Relaxed surfaces of SiSnMg2P4 (Pc)

Miller indices refer to the conventional cell with roughly a = 8.2 Å, b = 6.8 Å, c = 13.1 Å, beta = 90.1°. A slab's termination, or an adsorbate's site, needn't be the most stable one. Unless it was free, the lattice is the bulk crystal's, which may come from another functional.

A (100) slab (16 Mg, 32 P, 8 Si and 8 Sn atoms), relaxed in r2SCAN+rVV10 with the first 32 atoms held:
64
Lattice="6.8079 0 0 0 13.0792 0 0 0 28.8026" pbc="T T F"
P 6.763 5.512 11.249
P 0.045 12.052 11.249
Mg 2.35 0.001 11.258
P 2.189 2.539 11.258
Si 0.075 3.276 11.259
Mg 4.458 6.541 11.258
P 4.619 9.078 11.258
Si 6.733 9.815 11.259
P 5.907 2.52 13.13
P 0.901 9.059 13.13
Sn 5.851 0.005 13.298
Mg 3.498 3.278 13.291
Sn 0.957 6.545 13.298
Mg 3.309 9.818 13.291
P 3.364 5.806 13.47
P 3.444 12.345 13.47
Si 2.432 0.014 15.343
P 6.501 5.791 15.333
Si 4.376 6.554 15.343
P 0.307 12.33 15.333
P 2.466 2.28 15.357
Mg 0.104 3.262 15.355
P 4.342 8.82 15.357
Mg 6.704 9.802 15.355
P 3.375 5.817 17.221
P 3.433 12.357 17.221
Mg 5.838 0.029 17.366
Sn 3.473 3.304 17.408
Mg 0.97 6.569 17.366
Sn 3.335 9.844 17.408
P 5.86 2.548 17.573
P 0.948 9.088 17.573
P 6.627 5.921 6.851
P 0.181 12.461 6.851
P 2.437 2.246 7.14
P 4.371 8.786 7.14
Mg 0.218 3.498 7.426
Mg 6.59 10.038 7.426
Si 1.964 0.169 7.696
Si 4.844 6.709 7.696
P 3.349 5.785 9.05
Mg 0.913 6.536 9.084
P 3.459 12.324 9.05
Mg 5.894 13.076 9.084
Sn 3.47 3.253 9.209
Sn 3.338 9.792 9.209
P 5.854 2.507 9.418
P 0.954 9.047 9.418
P 6.694 5.518 19.433
P 0.114 12.057 19.433
Mg 2.401 0.049 19.498
P 2.195 2.58 19.454
Si 0.059 3.269 19.458
Mg 4.407 6.588 19.498
P 4.613 9.12 19.454
Si 6.748 9.809 19.458
Sn 5.427 0.172 21.01
Sn 1.381 6.711 21.01
Mg 3.659 3.608 21.234
Mg 3.149 10.147 21.234
P 5.98 2.555 21.387
P 0.828 9.095 21.387
P 3.498 6.014 21.846
P 3.31 12.554 21.846

A (010) slab (16 Mg, 32 P, 8 Si and 8 Sn atoms), relaxed in r2SCAN+rVV10:
64
Lattice="8.173 0 0 -0.0239 13.0792 0 0 0 28.1431" pbc="T T F"
P 3.214 8.512 7.716
Si 3.052 2.753 8.097
P 4.597 4.308 8.144
Sn 5.371 7.016 8.141
Mg 6.837 3.106 8.221
P 1.113 3.986 8.239
Mg 1.851 6.491 8.474
P 5.902 0.743 8.719
Mg 3.219 12.866 9.144
P 3.14 10.152 9.233
P 7.275 10.623 9.552
Si 7.452 12.738 9.744
P 1.109 0.616 10.534
Mg 4.84 3.595 10.637
P 4.815 1.051 10.686
Sn 1.007 3.206 10.675
P 0.882 7.191 10.674
P 5.32 7.21 10.734
Sn 1.132 9.687 10.685
Mg 5.147 9.743 10.722
P 7.082 4.184 11.624
Si 7.183 6.485 11.713
Mg 3.091 6.685 11.836
P 2.883 4.179 12.014
Sn 5.19 0.021 13.008
Mg 1.112 12.987 12.99
P 1.196 10.483 13.063
P 4.95 10.586 13.116
P 7.256 7.23 13.874
P 3.13 1.065 13.989
Mg 7.164 3.234 14.014
Si 3.078 3.297 14.046
Si 3.066 9.836 14.097
Mg 7.152 9.774 14.129
P 3.118 7.605 14.154
P 7.268 0.69 14.269
P 4.962 4.046 15.027
P 1.208 3.943 15.08
Sn 5.178 6.561 15.135
Mg 1.124 6.447 15.153
P 2.871 10.719 16.129
Mg 3.103 0.145 16.307
Si 7.171 13.024 16.43
P 7.07 10.723 16.519
P 5.332 0.67 17.409
Mg 5.159 3.203 17.421
P 0.894 0.651 17.469
Sn 1.144 3.147 17.458
P 4.803 7.59 17.457
Sn 0.995 9.746 17.468
Mg 4.828 10.135 17.507
P 1.098 7.155 17.609
Si 7.464 6.199 18.399
P 7.287 4.083 18.591
P 3.152 3.613 18.91
Mg 3.231 6.327 18.999
P 5.89 7.283 19.424
Mg 1.839 13.031 19.669
Mg 6.825 9.645 19.922
P 1.102 10.526 19.905
Sn 5.383 0.476 20.002
Si 3.04 9.293 20.046
P 4.585 10.848 19.999
P 3.226 1.973 20.427

A (100) slab (16 Mg, 32 P, 8 Si and 8 Sn atoms), relaxed in r2SCAN+rVV10 with the first 32 atoms held:
64
Lattice="6.8079 0 0 0 13.0792 0 0 0 28.8023" pbc="T T F"
P 5.907 2.505 11.243
P 0.901 9.044 11.243
Mg 3.498 3.263 11.403
Sn 0.957 6.53 11.41
Mg 3.309 9.803 11.403
Sn 5.851 13.07 11.41
P 3.364 5.791 11.582
P 3.444 12.33 11.582
P 6.501 5.776 13.445
P 0.307 12.315 13.445
Si 2.432 -0.001 13.455
P 2.466 2.265 13.469
Mg 0.104 3.247 13.467
Si 4.376 6.539 13.455
P 4.342 8.805 13.469
Mg 6.704 9.787 13.467
P 3.375 5.802 15.333
P 3.433 12.342 15.333
Mg 5.838 0.014 15.478
Sn 3.473 3.289 15.52
Mg 0.97 6.554 15.478
Sn 3.335 9.829 15.52
P 5.86 2.533 15.685
P 0.948 9.073 15.685
Mg 2.35 0.001 17.543
P 2.189 2.539 17.543
Si 0.075 3.276 17.544
P 6.763 5.512 17.534
Mg 4.458 6.541 17.543
P 4.619 9.078 17.543
Si 6.733 9.815 17.544
P 0.045 12.052 17.534
P 3.563 5.926 6.956
P 3.245 12.466 6.956
P 5.954 2.621 7.397
P 0.854 9.161 7.397
Mg 5.494 0.143 7.647
Mg 1.314 6.683 7.647
Sn 3.709 3.679 7.722
Sn 3.099 10.218 7.722
P 2.191 2.508 9.32
Si 0.061 3.247 9.34
Mg 4.425 6.514 9.318
P 4.617 9.048 9.32
Si 6.747 9.787 9.34
Mg 2.383 13.054 9.318
P 6.747 5.498 9.367
P 0.061 12.037 9.367
P 5.859 2.517 19.385
P 0.949 9.057 19.385
Sn 5.809 0.008 19.59
Sn 0.999 6.547 19.59
Mg 3.449 3.189 19.676
Mg 3.359 9.728 19.676
P 3.408 5.753 19.772
P 3.4 12.293 19.772
Si 2.054 0.347 21.131
Si 4.754 6.886 21.131
Mg 0.281 3.402 21.392
Mg 6.527 9.941 21.392
P 6.65 5.924 21.742
P 0.158 12.463 21.742
P 2.491 2.296 21.829
P 4.317 8.836 21.829

A (110) slab (16 Mg, 32 P, 8 Si and 8 Sn atoms), relaxed in r2SCAN+rVV10 with the first 24 atoms held:
64
Lattice="10.637 0 0 -0.0184 13.0792 0 0 0 24.6701" pbc="T T F"
P 5.297 10.548 10.647
Mg 5.209 0.006 10.771
P 7.569 4.03 10.856
Sn 7.658 6.545 11.006
P 10.03 7.303 11.338
Mg 9.922 3.291 11.508
Mg 9.78 9.831 11.667
P 9.646 0.763 11.809
Mg 1.372 13.067 12.13
P 1.52 10.548 12.279
Mg 3.85 6.544 12.391
P 3.751 4.006 12.515
Mg 6.152 3.27 12.81
P 6.207 0.743 13.027
P 6.249 7.282 12.966
Mg 6.022 9.809 12.955
Si 8.277 13.077 13.448
P 8.269 10.811 13.484
Mg 0.139 6.525 13.62
P 0.316 4.007 13.736
Si 2.4 3.267 14.139
P 2.318 1.031 14.225
P 2.366 7.57 14.156
Si 2.294 9.807 14.255
P 7.913 3.954 7.051
P 0.303 7.118 7.526
Mg 8.646 6.219 7.602
P 10.464 0.625 7.75
Mg 10.084 3.138 7.879
Mg 10.563 9.472 8.052
P 4.645 3.87 8.295
P 2.002 10.869 8.262
Mg 4.55 6.296 8.68
P 6.525 1.027 8.841
Si 6.779 3.286 8.819
P 6.754 7.542 8.802
Si 1.523 12.909 8.812
P 8.739 10.626 9.367
Sn 8.711 0.127 9.529
Si 6.854 9.606 9.503
Si 0.707 6.557 9.605
P 0.777 4.269 9.708
Sn 3.062 3.349 10.148
P 2.85 0.804 10.237
P 2.815 7.254 10.178
Sn 2.898 9.755 10.324
P 4.364 10.563 14.704
Sn 4.581 0.031 14.881
Sn 9.133 3.078 15.021
P 7.033 4.28 15.048
Si 7.164 6.591 14.951
P 9.066 0.661 15.493
P 9.202 7.209 15.478
Mg 0.747 12.768 15.621
Sn 9.207 9.747 15.665
Sn 3.724 6.35 15.759
P 1.027 10.352 16.011
P 3.032 4.04 16.148
Mg 5.304 2.988 16.443
Mg 5.834 9.616 16.579
P 5.844 7.08 16.732
Mg 7.257 12.707 17.031
P 5.064 0.678 17.209
P 7.901 10.439 17.643

A (230) slab (48 Mg, 96 P, 24 Si and 24 Sn atoms), relaxed in r2SCAN+rVV10 with the first 64 atoms held:
192
Lattice="13.0792 0 0 0.0449 28.0457 0 0 0 24.7892" pbc="T T F"
P 7.333 18.349 11.141
P 4.065 20.861 11.128
P 4.319 27.73 11.249
Si 3.279 4.428 11.35
P 4.022 6.549 11.342
Mg 6.54 6.741 11.261
Mg 3.291 11.439 11.327
Mg 6.568 13.774 11.344
Mg 3.322 18.429 11.329
Sn 6.579 20.742 11.258
P 10.585 23.123 11.344
P 7.322 25.631 11.309
Si 6.585 27.759 11.272
P 1.042 4.495 11.45
P 7.582 4.451 11.371
Sn 3.295 25.448 11.365
P 0.782 25.659 11.359
P 10.574 2.391 11.536
Si 9.818 4.501 11.481
P 0.764 11.349 11.532
P 7.304 11.31 11.461
Mg 9.831 11.531 11.493
P 4.031 13.853 11.485
Mg 13.095 16.249 11.548
Mg 9.862 18.529 11.51
Mg 0.044 23.201 11.486
Sn 9.835 25.515 11.485
Sn 0.01 2.217 11.569
Si 0.016 9.219 11.556
P 10.829 9.224 11.593
P 10.576 16.079 11.668
P 0.794 18.647 11.677
P 7.304 0.754 13.125
P 4.035 3.265 13.112
Sn 6.549 3.146 13.242
P 4.289 10.134 13.233
Mg 6.555 17.191 13.245
Mg 3.292 0.833 13.313
P 10.555 5.528 13.328
Sn 3.265 7.853 13.349
P 7.292 8.036 13.293
P 0.753 8.064 13.343
Si 6.555 10.164 13.256
Si 3.294 14.878 13.334
P 4.037 16.999 13.326
Mg 3.306 21.89 13.311
Mg 6.583 24.225 13.328
P 1.057 14.945 13.434
P 7.597 14.902 13.355
P 7.318 21.76 13.445
Mg 9.832 0.934 13.494
Mg 0.014 5.606 13.469
Sn 9.805 7.919 13.469
P 10.589 12.841 13.52
Si 9.833 14.951 13.465
Si 0.031 19.67 13.54
P 0.779 21.799 13.516
Mg 9.846 21.982 13.477
P 4.046 24.303 13.469
Mg 13.11 26.7 13.532
Sn 0.024 12.668 13.553
P 10.844 19.674 13.577
P 0.764 1.051 13.661
P 10.591 26.53 13.652
P 7.438 25.445 6.945
P 4.039 27.991 7.004
P 10.4 2.131 7.103
P 0.698 4.687 7.091
P 7.133 4.563 7.209
P 4.247 6.816 7.215
P 7.55 11.39 7.23
P 1.04 11.79 7.238
P 7.205 18.276 7.24
P 3.971 13.763 7.286
P 4.028 21.29 7.28
P 10.6 9.493 7.422
P 0.696 18.584 7.482
P 10.517 22.954 7.468
P 0.489 26.018 7.468
Mg 6.461 13.636 7.646
P 10.88 16.429 7.639
Mg 2.97 25.804 7.641
Mg 3.19 19.011 7.676
Mg 6.376 20.592 7.719
Sn 6.269 27.397 7.654
Mg 12.815 2.423 7.815
Sn 2.978 4.736 7.781
Mg 9.579 18.632 7.831
Mg 9.789 25.317 7.795
Sn 9.513 4.172 7.894
Si 6.276 6.427 7.923
Si 3.119 11.881 7.911
Mg 12.85 23.66 7.944
Si 9.595 11.335 8.01
Sn 12.963 9.808 8.111
Si 12.944 16.73 8.199
P 7.345 7.905 9.135
P 4.012 10.31 9.118
Mg 6.612 24.37 9.115
Mg 3.285 0.867 9.213
P 4.332 17.375 9.206
Si 6.632 17.44 9.172
Mg 3.229 7.908 9.325
Sn 6.533 10.32 9.272
P 10.585 12.734 9.325
P 7.273 15.223 9.337
Si 3.403 21.997 9.258
P 4.058 24.181 9.323
Mg 9.825 1.07 9.412
Mg 6.515 3.218 9.375
Mg 0.032 5.602 9.378
Sn 3.375 15.109 9.397
P 0.841 15.166 9.381
P 1.132 22.133 9.437
P 7.627 22.057 9.369
Si 9.894 22.164 9.401
P 7.283 0.825 9.478
P 4.008 3.331 9.55
Mg 9.909 8.055 9.492
Mg 0.053 12.767 9.48
Sn 9.764 15.155 9.491
Si 13.119 26.726 9.482
P 0.738 0.86 9.56
Sn 0.037 19.891 9.591
P 10.617 20.03 9.615
P 10.845 26.814 9.6
P 10.564 5.609 9.657
P 0.717 8.108 9.7
P 7.294 11.252 15.093
P 4.064 13.736 15.11
P 4.291 20.532 15.174
Si 6.545 20.569 15.247
Mg 3.333 4.309 15.33
Sn 6.595 13.736 15.35
P 10.561 15.974 15.313
P 0.777 18.478 15.303
P 7.337 18.467 15.31
Si 3.277 25.267 15.335
P 4.094 27.397 15.295
Mg 6.613 27.655 15.279
P 7.268 4.203 15.432
Mg 6.573 6.735 15.448
Mg 3.33 11.334 15.38
Sn 3.303 18.221 15.437
P 1.049 25.33 15.423
P 7.674 25.382 15.351
Si 13.075 2.06 15.525
P 10.812 2.177 15.547
P 0.798 4.2 15.48
Mg 9.798 4.474 15.537
P 3.995 6.741 15.498
Mg 13.09 16.031 15.548
Si 9.933 25.341 15.463
P 10.572 8.963 15.61
Mg 0.014 9.182 15.562
Mg 9.836 11.454 15.565
Sn 9.886 18.41 15.561
P 10.643 23.239 15.586
P 0.771 11.552 15.655
Sn 0.116 22.951 15.681
Si 6.388 2.624 16.675
Sn 6.403 23.729 16.659
Sn 3.032 0.931 16.843
Sn 12.91 5.949 16.942
Si 3.068 8.221 16.869
Mg 6.344 9.731 16.864
Sn 9.697 0.529 16.992
Si 9.518 7.565 16.961
Si 12.751 13.01 17.03
Mg 6.249 16.857 17.029
Mg 3.124 21.844 16.99
Mg 12.975 26.792 17.037
Mg 3.036 15.076 17.054
Mg 9.665 21.453 17.142
Mg 9.604 14.565 17.22
Mg 12.889 19.812 17.231
P 4.069 24.242 17.159
P 4.325 2.981 17.303
P 7.136 21.483 17.254
P 10.54 26.291 17.438
P 7.278 0.827 17.489
P 0.643 1.128 17.468
P 3.928 10.014 17.545
P 10.544 5.737 17.645
P 7.512 7.609 17.629
P 1.012 7.986 17.645
P 7.13 14.552 17.59
P 3.88 17.333 17.638
P 10.805 12.413 17.666
P 0.627 14.791 17.691
P 10.539 19.234 17.782
P 0.8 22.017 17.837
